Relaxed structures from a DFT study of an adlayer of atomic H on Mo/N-terminated β-Mo2N(001)

They can include metastable forms and reference structures, such as a clean host or a free molecule. Learned potentials proposed many of the starting structures, and made any amorphous part.

A slab (H12Mo72N36), relaxed in rev-vdW-DF2 with the first 72 atoms held:
120
Lattice="12.0037 0 0 -3.0009 9.0027 0 0 0 25" pbc="T T F"
Mo 1.511 1.5 6
Mo 7.512 1.5 6
Mo -1.49 4.501 6
Mo 4.511 4.501 6
Mo 1.51 7.502 6
Mo 7.512 7.502 6
N 0.01 0 6.094
N 6.012 0 6.094
N 3.011 3.001 6.094
N 9.013 3.001 6.094
N 0.01 6.002 6.094
N 6.012 6.002 6.094
Mo 4.511 1.5 6.188
Mo 10.513 1.5 6.188
Mo 1.511 4.501 6.188
Mo 7.512 4.501 6.188
Mo -1.49 7.502 6.188
Mo 4.511 7.502 6.188
Mo 3.011 0 7.997
Mo 9.013 0 7.997
Mo 0.01 3.001 7.997
Mo 6.012 3.001 7.997
Mo 3.011 6.002 7.997
Mo 9.013 6.002 7.997
N 1.511 1.5 8.091
N 7.512 1.5 8.091
N -1.49 4.501 8.091
N 4.511 4.501 8.091
N 1.51 7.502 8.091
N 7.512 7.502 8.091
Mo 0.01 0 8.185
Mo 6.012 0 8.185
Mo 3.011 3.001 8.185
Mo 9.013 3.001 8.185
Mo 0.01 6.002 8.185
Mo 6.012 6.002 8.185
Mo 4.511 1.5 9.993
Mo 10.513 1.5 9.993
Mo 1.511 4.501 9.993
Mo 7.512 4.501 9.993
Mo -1.49 7.502 9.993
Mo 4.511 7.502 9.993
N 3.011 0 10.088
N 9.013 0 10.088
N 0.01 3.001 10.088
N 6.012 3.001 10.088
N 3.011 6.002 10.088
N 9.013 6.002 10.088
Mo 1.511 1.5 10.182
Mo 7.512 1.5 10.182
Mo -1.49 4.501 10.182
Mo 4.511 4.501 10.182
Mo 1.51 7.502 10.182
Mo 7.512 7.502 10.182
Mo 0.01 0 11.99
Mo 6.012 0 11.99
Mo 3.011 3.001 11.99
Mo 9.013 3.001 11.99
Mo 0.01 6.002 11.99
Mo 6.012 6.002 11.99
N 4.511 1.5 12.084
N 10.513 1.5 12.084
N 1.511 4.501 12.084
N 7.512 4.501 12.084
N -1.49 7.502 12.084
N 4.511 7.502 12.084
Mo 3.011 0 12.178
Mo 9.013 0 12.178
Mo 0.01 3.001 12.178
Mo 6.012 3.001 12.178
Mo 3.011 6.002 12.178
Mo 9.013 6.002 12.178
N 0.005 0.004 14.049
N 3.009 3.001 13.982
N 6.007 0.004 14.056
Mo 1.526 1.523 14.105
Mo 7.481 1.527 14.139
N 9.008 3.005 14.053
Mo -1.485 4.502 14.103
Mo 4.513 4.458 14.14
N 0.013 6.003 14.052
N 6.01 6 14.053
Mo 1.518 7.494 14.103
Mo 7.5 7.517 14.113
Mo 4.526 1.547 14.232
Mo 10.522 1.506 14.203
Mo 1.519 4.48 14.227
Mo 7.475 4.469 14.214
Mo -1.491 7.502 14.199
Mo 4.512 7.504 14.203
Mo 6.015 0.009 16.046
Mo 6.018 3.011 16.046
Mo 9.006 3 16.044
Mo 0.002 6 16.041
Mo 6.016 5.999 16.043
Mo -2.98 8.991 16.041
Mo 9.013 0.001 16.068
Mo -0.005 2.988 16.05
Mo 3.014 6.027 16.061
Mo 9.011 5.998 16.072
Mo -0.002 8.984 16.063
N 1.512 1.501 16.24
Mo 3.038 2.996 16.161
N 1.509 7.502 16.246
H 4.465 1.47 16.312
N 7.497 1.517 16.293
H 10.506 1.475 16.272
N -1.493 4.498 16.251
H 1.54 4.5 16.282
N 4.526 4.503 16.273
H 7.544 4.538 16.314
H -1.499 7.495 16.285
H 4.516 7.513 16.276
N 7.511 7.505 16.256
H -0.046 2.959 17.773
H 9.043 6.016 17.798
H 3.008 6.1 17.781
H -0.043 8.922 17.784
H 6.039 8.968 17.793
H 3.073 2.991 17.889

A slab (H14Mo72N36), relaxed in rev-vdW-DF2 with the first 72 atoms held:
122
Lattice="12.0037 0 0 -3.0009 9.0027 0 0 0 25" pbc="T T F"
Mo 1.511 1.5 6
Mo 7.512 1.5 6
Mo -1.49 4.501 6
Mo 4.511 4.501 6
Mo 1.51 7.502 6
Mo 7.512 7.502 6
N 0.01 0 6.094
N 6.012 0 6.094
N 3.011 3.001 6.094
N 9.013 3.001 6.094
N 0.01 6.002 6.094
N 6.012 6.002 6.094
Mo 4.511 1.5 6.188
Mo 10.513 1.5 6.188
Mo 1.511 4.501 6.188
Mo 7.512 4.501 6.188
Mo -1.49 7.502 6.188
Mo 4.511 7.502 6.188
Mo 3.011 0 7.997
Mo 9.013 0 7.997
Mo 0.01 3.001 7.997
Mo 6.012 3.001 7.997
Mo 3.011 6.002 7.997
Mo 9.013 6.002 7.997
N 1.511 1.5 8.091
N 7.512 1.5 8.091
N -1.49 4.501 8.091
N 4.511 4.501 8.091
N 1.51 7.502 8.091
N 7.512 7.502 8.091
Mo 0.01 0 8.185
Mo 6.012 0 8.185
Mo 3.011 3.001 8.185
Mo 9.013 3.001 8.185
Mo 0.01 6.002 8.185
Mo 6.012 6.002 8.185
Mo 4.511 1.5 9.993
Mo 10.513 1.5 9.993
Mo 1.511 4.501 9.993
Mo 7.512 4.501 9.993
Mo -1.49 7.502 9.993
Mo 4.511 7.502 9.993
N 3.011 0 10.088
N 9.013 0 10.088
N 0.01 3.001 10.088
N 6.012 3.001 10.088
N 3.011 6.002 10.088
N 9.013 6.002 10.088
Mo 1.511 1.5 10.182
Mo 7.512 1.5 10.182
Mo -1.49 4.501 10.182
Mo 4.511 4.501 10.182
Mo 1.51 7.502 10.182
Mo 7.512 7.502 10.182
Mo 0.01 0 11.99
Mo 6.012 0 11.99
Mo 3.011 3.001 11.99
Mo 9.013 3.001 11.99
Mo 0.01 6.002 11.99
Mo 6.012 6.002 11.99
N 4.511 1.5 12.084
N 10.513 1.5 12.084
N 1.511 4.501 12.084
N 7.512 4.501 12.084
N -1.49 7.502 12.084
N 4.511 7.502 12.084
Mo 3.011 0 12.178
Mo 9.013 0 12.178
Mo 0.01 3.001 12.178
Mo 6.012 3.001 12.178
Mo 3.011 6.002 12.178
Mo 9.013 6.002 12.178
N 0.006 0.003 13.982
N 9.017 2.998 13.982
N 6.012 0.003 14.05
Mo 1.486 1.477 14.114
Mo 7.537 1.524 14.114
N 3.011 2.997 14.05
Mo 4.514 4.505 14.109
Mo 10.494 4.479 14.11
N 0.006 5.998 14.052
N 6.015 6.005 14.052
Mo 1.508 7.499 14.109
Mo 7.531 7.525 14.109
Mo 4.512 1.501 14.2
Mo 10.513 1.501 14.247
Mo 1.509 4.501 14.203
Mo 7.529 4.485 14.224
Mo -1.507 7.519 14.224
Mo 4.513 7.503 14.203
Mo 3.011 3.003 16.04
Mo 0.009 6.011 16.041
Mo 6.013 5.993 16.041
Mo 3.011 9.001 16.04
Mo 3.028 0.015 16.056
Mo 0.036 3.032 16.056
Mo 5.995 2.986 16.056
Mo 3.011 6.002 16.058
Mo 9.013 6.002 16.052
Mo 5.986 8.972 16.056
Mo 0.011 0.007 16.159
N 1.515 1.505 16.25
N 7.508 1.496 16.25
Mo 9.012 2.994 16.159
N -1.488 4.505 16.244
N 7.511 7.499 16.244
H 4.511 1.501 16.278
H 10.512 1.5 16.301
H 1.522 4.516 16.279
N 4.51 4.501 16.255
H 7.517 4.483 16.289
H -1.494 7.521 16.289
N 1.512 7.503 16.255
H 4.501 7.488 16.279
H 3.074 0.046 17.776
H 5.948 2.955 17.776
H 0.102 3.109 17.77
H 3.012 6.003 17.783
H 9.012 6.001 17.767
H 5.922 8.898 17.77
H 0.005 0.012 17.881
H 9.017 2.99 17.881

A slab (H14Mo72N36), relaxed in rev-vdW-DF2 with the first 72 atoms held:
122
Lattice="12.0037 0 0 -3.0009 9.0027 0 0 0 25" pbc="T T F"
Mo 1.511 1.5 6
Mo 7.512 1.5 6
Mo -1.49 4.501 6
Mo 4.511 4.501 6
Mo 1.51 7.502 6
Mo 7.512 7.502 6
N 0.01 0 6.094
N 6.012 0 6.094
N 3.011 3.001 6.094
N 9.013 3.001 6.094
N 0.01 6.002 6.094
N 6.012 6.002 6.094
Mo 4.511 1.5 6.188
Mo 10.513 1.5 6.188
Mo 1.511 4.501 6.188
Mo 7.512 4.501 6.188
Mo -1.49 7.502 6.188
Mo 4.511 7.502 6.188
Mo 3.011 0 7.997
Mo 9.013 0 7.997
Mo 0.01 3.001 7.997
Mo 6.012 3.001 7.997
Mo 3.011 6.002 7.997
Mo 9.013 6.002 7.997
N 1.511 1.5 8.091
N 7.512 1.5 8.091
N -1.49 4.501 8.091
N 4.511 4.501 8.091
N 1.51 7.502 8.091
N 7.512 7.502 8.091
Mo 0.01 0 8.185
Mo 6.012 0 8.185
Mo 3.011 3.001 8.185
Mo 9.013 3.001 8.185
Mo 0.01 6.002 8.185
Mo 6.012 6.002 8.185
Mo 4.511 1.5 9.993
Mo 10.513 1.5 9.993
Mo 1.511 4.501 9.993
Mo 7.512 4.501 9.993
Mo -1.49 7.502 9.993
Mo 4.511 7.502 9.993
N 3.011 0 10.088
N 9.013 0 10.088
N 0.01 3.001 10.088
N 6.012 3.001 10.088
N 3.011 6.002 10.088
N 9.013 6.002 10.088
Mo 1.511 1.5 10.182
Mo 7.512 1.5 10.182
Mo -1.49 4.501 10.182
Mo 4.511 4.501 10.182
Mo 1.51 7.502 10.182
Mo 7.512 7.502 10.182
Mo 0.01 0 11.99
Mo 6.012 0 11.99
Mo 3.011 3.001 11.99
Mo 9.013 3.001 11.99
Mo 0.01 6.002 11.99
Mo 6.012 6.002 11.99
N 4.511 1.5 12.084
N 10.513 1.5 12.084
N 1.511 4.501 12.084
N 7.512 4.501 12.084
N -1.49 7.502 12.084
N 4.511 7.502 12.084
Mo 3.011 0 12.178
Mo 9.013 0 12.178
Mo 0.01 3.001 12.178
Mo 6.012 3.001 12.178
Mo 3.011 6.002 12.178
Mo 9.013 6.002 12.178
N 0.01 0 13.98
N 6.012 0 13.98
Mo 1.492 1.483 14.115
Mo 7.494 1.483 14.115
N 3.013 2.997 14.051
N 9.015 2.997 14.051
Mo -1.491 4.502 14.103
Mo 4.511 4.502 14.103
N 0.008 6.005 14.051
N 6.009 6.006 14.051
Mo 1.529 7.52 14.115
Mo 7.531 7.52 14.115
Mo 4.526 1.483 14.222
Mo 10.528 1.483 14.222
Mo 1.511 4.501 14.206
Mo 7.512 4.501 14.206
Mo -1.505 7.52 14.222
Mo 4.497 7.52 14.222
Mo 3.01 2.995 16.041
Mo 9.012 2.995 16.04
Mo 0.011 6.007 16.04
Mo 6.013 6.007 16.041
Mo 3.011 0 16.054
Mo 9.013 0 16.054
Mo 0.02 3.019 16.055
Mo 6.021 3.019 16.056
Mo 3.001 5.984 16.056
Mo 9.003 5.984 16.055
Mo 0.01 0 16.161
Mo 6.012 0 16.161
N -1.49 4.501 16.249
N 4.511 4.502 16.249
N 1.511 1.504 16.25
H 4.525 1.494 16.289
N 7.513 1.504 16.25
H 10.527 1.494 16.289
H 1.511 4.501 16.282
H 7.512 4.502 16.282
H -1.504 7.509 16.288
N 1.509 7.499 16.25
H 4.498 7.509 16.289
N 7.511 7.499 16.25
H 3.011 0 17.769
H 9.013 0 17.769
H 0.044 3.063 17.775
H 6.046 3.063 17.775
H 2.976 5.939 17.775
H 8.979 5.939 17.775
H 0.01 0 17.882
H 6.012 0 17.882

A slab (H18Mo72N36), relaxed in rev-vdW-DF2 with the first 72 atoms held:
126
Lattice="12.0037 0 0 -3.0009 9.0027 0 0 0 25" pbc="T T F"
Mo 1.511 1.5 6
Mo 7.512 1.5 6
Mo -1.49 4.501 6
Mo 4.511 4.501 6
Mo 1.51 7.502 6
Mo 7.512 7.502 6
N 0.01 0 6.094
N 6.012 0 6.094
N 3.011 3.001 6.094
N 9.013 3.001 6.094
N 0.01 6.002 6.094
N 6.012 6.002 6.094
Mo 4.511 1.5 6.188
Mo 10.513 1.5 6.188
Mo 1.511 4.501 6.188
Mo 7.512 4.501 6.188
Mo -1.49 7.502 6.188
Mo 4.511 7.502 6.188
Mo 3.011 0 7.997
Mo 9.013 0 7.997
Mo 0.01 3.001 7.997
Mo 6.012 3.001 7.997
Mo 3.011 6.002 7.997
Mo 9.013 6.002 7.997
N 1.511 1.5 8.091
N 7.512 1.5 8.091
N -1.49 4.501 8.091
N 4.511 4.501 8.091
N 1.51 7.502 8.091
N 7.512 7.502 8.091
Mo 0.01 0 8.185
Mo 6.012 0 8.185
Mo 3.011 3.001 8.185
Mo 9.013 3.001 8.185
Mo 0.01 6.002 8.185
Mo 6.012 6.002 8.185
Mo 4.511 1.5 9.993
Mo 10.513 1.5 9.993
Mo 1.511 4.501 9.993
Mo 7.512 4.501 9.993
Mo -1.49 7.502 9.993
Mo 4.511 7.502 9.993
N 3.011 0 10.088
N 9.013 0 10.088
N 0.01 3.001 10.088
N 6.012 3.001 10.088
N 3.011 6.002 10.088
N 9.013 6.002 10.088
Mo 1.511 1.5 10.182
Mo 7.512 1.5 10.182
Mo -1.49 4.501 10.182
Mo 4.511 4.501 10.182
Mo 1.51 7.502 10.182
Mo 7.512 7.502 10.182
Mo 0.01 0 11.99
Mo 6.012 0 11.99
Mo 3.011 3.001 11.99
Mo 9.013 3.001 11.99
Mo 0.01 6.002 11.99
Mo 6.012 6.002 11.99
N 4.511 1.5 12.084
N 10.513 1.5 12.084
N 1.511 4.501 12.084
N 7.512 4.501 12.084
N -1.49 7.502 12.084
N 4.511 7.502 12.084
Mo 3.011 0 12.178
Mo 9.013 0 12.178
Mo 0.01 3.001 12.178
Mo 6.012 3.001 12.178
Mo 3.011 6.002 12.178
Mo 9.013 6.002 12.178
N 0.02 0.021 13.994
N 5.994 0.011 13.977
N 3.029 3.02 14.001
N 9.018 3.013 14.045
Mo 1.522 1.488 14.116
Mo 7.486 1.493 14.095
Mo -1.474 4.512 14.129
Mo 4.519 4.493 14.05
N 0.023 6.012 14.066
N 6.011 6.016 14.1
Mo 1.566 7.476 14.138
Mo 7.542 7.513 14.066
Mo 4.526 1.546 14.238
Mo 10.524 1.512 14.219
Mo 1.528 4.478 14.224
Mo 7.479 4.499 14.196
Mo -1.522 7.517 14.211
Mo 4.494 7.54 14.221
Mo 9.032 0.035 16.011
Mo 0.006 3.023 16.044
Mo 9.005 3.03 16.031
Mo 5.972 0.075 16.146
Mo 6.027 3.047 16.076
Mo 5.799 5.938 16.116
Mo 9.007 6.038 16.076
Mo -0.055 6.073 16.057
N 7.405 7.471 16.143
H 4.487 7.925 16.127
Mo -0.021 8.962 16.12
N 1.511 1.51 16.22
N 7.504 1.547 16.207
H 10.591 1.509 16.236
Mo 3.018 3.022 16.186
H 7.54 4.507 16.235
Mo 3.06 5.972 16.206
N 1.569 7.473 16.223
Mo -2.949 8.943 16.159
H 4.407 1.47 16.319
N -1.494 4.516 16.271
H 1.542 4.462 16.265
N 4.53 4.394 16.939
H -0.673 7.551 17.088
H 9.449 7.47 17.218
H 4.446 6.654 17.258
H 9.004 0.037 17.726
H 3.01 0.055 17.825
H -0.044 3.014 17.759
H 6.276 2.968 17.774
H 8.852 5.946 17.791
H 11.913 0.012 17.878
H 5.975 0.096 17.872
H 2.843 2.911 17.897
H 2.695 5.985 17.878
H 4.543 4.413 17.965

A slab (H18Mo72N36), relaxed in rev-vdW-DF2 with the first 72 atoms held:
126
Lattice="12.0037 0 0 -3.0009 9.0027 0 0 0 25" pbc="T T F"
Mo 1.511 1.5 6
Mo 7.512 1.5 6
Mo -1.49 4.501 6
Mo 4.511 4.501 6
Mo 1.51 7.502 6
Mo 7.512 7.502 6
N 0.01 0 6.094
N 6.012 0 6.094
N 3.011 3.001 6.094
N 9.013 3.001 6.094
N 0.01 6.002 6.094
N 6.012 6.002 6.094
Mo 4.511 1.5 6.188
Mo 10.513 1.5 6.188
Mo 1.511 4.501 6.188
Mo 7.512 4.501 6.188
Mo -1.49 7.502 6.188
Mo 4.511 7.502 6.188
Mo 3.011 0 7.997
Mo 9.013 0 7.997
Mo 0.01 3.001 7.997
Mo 6.012 3.001 7.997
Mo 3.011 6.002 7.997
Mo 9.013 6.002 7.997
N 1.511 1.5 8.091
N 7.512 1.5 8.091
N -1.49 4.501 8.091
N 4.511 4.501 8.091
N 1.51 7.502 8.091
N 7.512 7.502 8.091
Mo 0.01 0 8.185
Mo 6.012 0 8.185
Mo 3.011 3.001 8.185
Mo 9.013 3.001 8.185
Mo 0.01 6.002 8.185
Mo 6.012 6.002 8.185
Mo 4.511 1.5 9.993
Mo 10.513 1.5 9.993
Mo 1.511 4.501 9.993
Mo 7.512 4.501 9.993
Mo -1.49 7.502 9.993
Mo 4.511 7.502 9.993
N 3.011 0 10.088
N 9.013 0 10.088
N 0.01 3.001 10.088
N 6.012 3.001 10.088
N 3.011 6.002 10.088
N 9.013 6.002 10.088
Mo 1.511 1.5 10.182
Mo 7.512 1.5 10.182
Mo -1.49 4.501 10.182
Mo 4.511 4.501 10.182
Mo 1.51 7.502 10.182
Mo 7.512 7.502 10.182
Mo 0.01 0 11.99
Mo 6.012 0 11.99
Mo 3.011 3.001 11.99
Mo 9.013 3.001 11.99
Mo 0.01 6.002 11.99
Mo 6.012 6.002 11.99
N 4.511 1.5 12.084
N 10.513 1.5 12.084
N 1.511 4.501 12.084
N 7.512 4.501 12.084
N -1.49 7.502 12.084
N 4.511 7.502 12.084
Mo 3.011 0 12.178
Mo 9.013 0 12.178
Mo 0.01 3.001 12.178
Mo 6.012 3.001 12.178
Mo 3.011 6.002 12.178
Mo 9.013 6.002 12.178
N 0.01 0.002 14.021
N 6.008 0.009 13.983
N 3.016 2.994 13.985
N 9.012 2.997 13.98
Mo 1.522 1.508 14.098
Mo 7.505 1.501 14.112
Mo 10.487 4.485 14.122
N 0.02 6.001 14.053
N 6.005 6 14.055
Mo 1.558 7.505 14.147
Mo 7.531 7.511 14.108
Mo 4.514 1.499 14.243
Mo 10.5 1.514 14.228
Mo 1.539 4.496 14.22
Mo 4.467 4.498 14.153
Mo 7.532 4.483 14.217
Mo -1.501 7.502 14.213
Mo 4.483 7.51 14.221
Mo 0.026 3.014 16.044
Mo 0 5.993 16.034
Mo 6.013 5.994 16.035
Mo -0.018 8.987 16.048
Mo 6.002 8.986 16.047
Mo -0.001 0.003 16.094
Mo 6.033 3.006 16.058
Mo 3.009 6.004 16.088
Mo 9.014 6.009 16.052
N 1.516 1.509 16.21
N 7.516 1.496 16.237
Mo 3.018 3.022 16.161
Mo 9.022 3.001 16.157
N 7.501 7.489 16.234
Mo 3.015 8.992 16.159
H 4.514 1.5 16.3
H 10.506 1.506 16.265
N -1.49 4.503 16.256
H 1.513 4.48 16.295
N 4.526 4.506 16.274
H 7.527 4.493 16.296
H -1.506 7.501 16.263
N 1.494 7.496 16.262
H 4.508 7.521 16.292
H 0.038 3.016 17.761
H 6.073 3.02 17.768
H 9.027 6.046 17.774
H -0.091 8.954 17.764
H 6.018 8.955 17.765
H 2.999 3.043 17.89
H 9.037 2.977 17.881
H 3.027 8.96 17.888
H 11.713 0.314 18.046
H 2.78 5.681 18.053
H 3.249 6.334 18.051
H -2.715 8.756 18.055

A slab (H18Mo72N36), relaxed in rev-vdW-DF2 with the first 72 atoms held:
126
Lattice="12.0037 0 0 -3.0009 9.0027 0 0 0 25" pbc="T T F"
Mo 1.511 1.5 6
Mo 7.512 1.5 6
Mo -1.49 4.501 6
Mo 4.511 4.501 6
Mo 1.51 7.502 6
Mo 7.512 7.502 6
N 0.01 0 6.094
N 6.012 0 6.094
N 3.011 3.001 6.094
N 9.013 3.001 6.094
N 0.01 6.002 6.094
N 6.012 6.002 6.094
Mo 4.511 1.5 6.188
Mo 10.513 1.5 6.188
Mo 1.511 4.501 6.188
Mo 7.512 4.501 6.188
Mo -1.49 7.502 6.188
Mo 4.511 7.502 6.188
Mo 3.011 0 7.997
Mo 9.013 0 7.997
Mo 0.01 3.001 7.997
Mo 6.012 3.001 7.997
Mo 3.011 6.002 7.997
Mo 9.013 6.002 7.997
N 1.511 1.5 8.091
N 7.512 1.5 8.091
N -1.49 4.501 8.091
N 4.511 4.501 8.091
N 1.51 7.502 8.091
N 7.512 7.502 8.091
Mo 0.01 0 8.185
Mo 6.012 0 8.185
Mo 3.011 3.001 8.185
Mo 9.013 3.001 8.185
Mo 0.01 6.002 8.185
Mo 6.012 6.002 8.185
Mo 4.511 1.5 9.993
Mo 10.513 1.5 9.993
Mo 1.511 4.501 9.993
Mo 7.512 4.501 9.993
Mo -1.49 7.502 9.993
Mo 4.511 7.502 9.993
N 3.011 0 10.088
N 9.013 0 10.088
N 0.01 3.001 10.088
N 6.012 3.001 10.088
N 3.011 6.002 10.088
N 9.013 6.002 10.088
Mo 1.511 1.5 10.182
Mo 7.512 1.5 10.182
Mo -1.49 4.501 10.182
Mo 4.511 4.501 10.182
Mo 1.51 7.502 10.182
Mo 7.512 7.502 10.182
Mo 0.01 0 11.99
Mo 6.012 0 11.99
Mo 3.011 3.001 11.99
Mo 9.013 3.001 11.99
Mo 0.01 6.002 11.99
Mo 6.012 6.002 11.99
N 4.511 1.5 12.084
N 10.513 1.5 12.084
N 1.511 4.501 12.084
N 7.512 4.501 12.084
N -1.49 7.502 12.084
N 4.511 7.502 12.084
Mo 3.011 0 12.178
Mo 9.013 0 12.178
Mo 0.01 3.001 12.178
Mo 6.012 3.001 12.178
Mo 3.011 6.002 12.178
Mo 9.013 6.002 12.178
N 9.014 2.987 13.987
Mo 4.524 4.475 13.993
N 0.004 6.005 13.98
N 3.022 8.999 13.984
N 8.995 8.982 14.009
Mo 1.49 1.491 14.115
N 3.004 2.98 14.05
Mo -1.497 4.509 14.103
N 6.019 5.992 14.076
Mo 1.494 7.503 14.094
Mo 7.515 7.508 14.067
Mo 4.527 1.467 14.214
Mo 7.491 1.526 14.191
Mo 1.492 4.505 14.217
Mo 7.546 4.5 14.23
Mo -1.508 7.482 14.243
Mo 4.52 7.537 14.22
Mo 10.506 1.481 14.251
Mo 3.01 0.011 16.04
Mo 0.025 3 16.044
N 4.476 4.58 16.01
Mo 3.012 6.017 16
Mo 3.051 2.952 16.057
Mo 0.028 5.99 16.147
Mo 6.108 6.036 16.088
Mo 9.008 6.015 16.093
Mo 6.041 8.949 16.134
Mo 6.038 0.013 16.161
H 4.527 1.277 16.198
N 1.476 1.475 16.219
Mo 9.005 2.965 16.16
Mo 5.965 3.079 16.157
N -1.497 4.504 16.213
H 7.756 4.477 16.201
N 1.502 7.514 16.224
Mo 8.966 8.939 16.197
H 10.51 1.437 16.32
N 7.527 1.486 16.307
H 1.505 4.503 16.281
H -1.502 7.492 16.317
H 4.547 7.527 16.308
N 7.499 7.461 16.952
H 4.538 2.761 17.382
H 6.297 4.478 17.391
H 3.051 0.092 17.747
H 3.086 5.948 17.713
H 8.905 0.075 17.829
H 0.073 3.004 17.753
H 9.148 5.84 17.785
H 5.993 0.042 17.884
H 0.105 0.066 17.909
H 9.011 2.991 17.885
H 0.049 5.966 17.87
H 7.504 7.439 17.978

A slab (H22Mo72N36), relaxed in rev-vdW-DF2 with the first 72 atoms held:
130
Lattice="12.0037 0 0 -3.0009 9.0027 0 0 0 25" pbc="T T F"
Mo 1.511 1.5 6
Mo 7.512 1.5 6
Mo -1.49 4.501 6
Mo 4.511 4.501 6
Mo 1.51 7.502 6
Mo 7.512 7.502 6
N 0.01 0 6.094
N 6.012 0 6.094
N 3.011 3.001 6.094
N 9.013 3.001 6.094
N 0.01 6.002 6.094
N 6.012 6.002 6.094
Mo 4.511 1.5 6.188
Mo 10.513 1.5 6.188
Mo 1.511 4.501 6.188
Mo 7.512 4.501 6.188
Mo -1.49 7.502 6.188
Mo 4.511 7.502 6.188
Mo 3.011 0 7.997
Mo 9.013 0 7.997
Mo 0.01 3.001 7.997
Mo 6.012 3.001 7.997
Mo 3.011 6.002 7.997
Mo 9.013 6.002 7.997
N 1.511 1.5 8.091
N 7.512 1.5 8.091
N -1.49 4.501 8.091
N 4.511 4.501 8.091
N 1.51 7.502 8.091
N 7.512 7.502 8.091
Mo 0.01 0 8.185
Mo 6.012 0 8.185
Mo 3.011 3.001 8.185
Mo 9.013 3.001 8.185
Mo 0.01 6.002 8.185
Mo 6.012 6.002 8.185
Mo 4.511 1.5 9.993
Mo 10.513 1.5 9.993
Mo 1.511 4.501 9.993
Mo 7.512 4.501 9.993
Mo -1.49 7.502 9.993
Mo 4.511 7.502 9.993
N 3.011 0 10.088
N 9.013 0 10.088
N 0.01 3.001 10.088
N 6.012 3.001 10.088
N 3.011 6.002 10.088
N 9.013 6.002 10.088
Mo 1.511 1.5 10.182
Mo 7.512 1.5 10.182
Mo -1.49 4.501 10.182
Mo 4.511 4.501 10.182
Mo 1.51 7.502 10.182
Mo 7.512 7.502 10.182
Mo 0.01 0 11.99
Mo 6.012 0 11.99
Mo 3.011 3.001 11.99
Mo 9.013 3.001 11.99
Mo 0.01 6.002 11.99
Mo 6.012 6.002 11.99
N 4.511 1.5 12.084
N 10.513 1.5 12.084
N 1.511 4.501 12.084
N 7.512 4.501 12.084
N -1.49 7.502 12.084
N 4.511 7.502 12.084
Mo 3.011 0 12.178
Mo 9.013 0 12.178
Mo 0.01 3.001 12.178
Mo 6.012 3.001 12.178
Mo 3.011 6.002 12.178
Mo 9.013 6.002 12.178
N 5.994 0.005 13.983
N 3.01 3.017 14.002
N 9.011 3.005 13.977
N 0.017 6.006 13.987
N 9 8.993 13.983
Mo 1.511 1.472 14.075
Mo 7.502 1.509 14.095
Mo -1.483 4.5 14.097
Mo 4.515 4.504 14.061
N 6.006 6.014 14.095
Mo 4.503 1.513 14.233
Mo 10.514 1.522 14.231
Mo 1.51 4.498 14.236
Mo 7.501 4.489 14.219
Mo -1.471 7.514 14.237
Mo 1.519 7.491 14.178
Mo 4.515 7.521 14.234
Mo 7.539 7.525 14.216
Mo 9.011 0.064 16.032
Mo 0.014 3.017 16.017
Mo 9.047 6.002 16.023
Mo 0.017 0.005 16.13
Mo 3.007 0.011 16.063
Mo 5.959 0.043 16.148
Mo 5.978 3.026 16.08
Mo 8.994 3.022 16.136
H 4.498 7.865 16.135
N 1.515 1.52 16.16
N 7.483 1.54 16.203
Mo 3.028 3.02 16.163
N -1.487 4.499 16.224
H 7.472 4.466 16.25
Mo 5.748 5.89 16.225
Mo -0.004 6.021 16.155
Mo 3.042 5.967 16.212
H 4.479 1.508 16.319
H 10.552 1.492 16.291
H 1.518 4.53 16.307
H -1.517 7.539 16.299
N 1.517 7.484 16.273
N 7.475 7.491 16.431
N 4.459 4.359 16.988
H 4.453 6.601 17.328
H 7.398 7.294 17.45
H 8.952 0.059 17.743
H 0.003 3.008 17.723
H 9.066 5.972 17.736
H 6.171 2.885 17.767
H 0.062 0.005 17.866
H 5.934 0.061 17.878
H 2.85 2.803 17.873
H 9.008 3.004 17.862
H 6.129 5.85 17.921
H 2.739 5.98 17.888
H -0.053 6.077 17.882
H 3.245 0.309 18.033
H 4.467 4.351 18.009
H -0.313 8.734 18.024
